Relaxed surfaces of SrNb2O4 (Pbcm)

Miller indices refer to the conventional cell with roughly a = 5.1 Å, b = 12.6 Å, c = 5.9 Å. A slab's termination, or an adsorbate's site, needn't be the most stable one. Unless it was free, the lattice is the bulk crystal's, which may come from another functional.

A (010) slab (8 Nb, 16 O and 4 Sr atoms), relaxed in r2SCAN:
28
Lattice="5.0915 0 0 0 5.8788 0 0 0 27.8467" pbc="T T F"
Sr 0.899 1.47 7.907
O 0.069 0.007 9.511
O 2.592 1.47 9.496
O 0.069 2.932 9.511
O 2.591 4.409 9.568
Nb 4.293 1.47 10.778
Nb 1.769 2.95 10.804
Nb 4.287 4.409 10.775
Nb 1.769 5.869 10.804
O 0.041 0.013 12.11
O 2.602 1.47 12.061
O 0.041 2.927 12.11
O 2.628 4.409 12.09
Sr 1.007 4.409 13.87
Sr 4.084 1.47 13.977
O 5.05 2.952 15.736
O 5.05 5.866 15.736
O 2.463 1.47 15.757
O 2.489 4.409 15.786
Nb 3.322 0.01 17.043
Nb 3.322 2.929 17.043
Nb 0.804 1.47 17.072
Nb 0.799 4.409 17.069
O 2.501 1.47 18.279
O 5.022 2.947 18.336
O 5.022 5.871 18.336
O 2.5 4.409 18.35
Sr 4.193 4.409 19.939
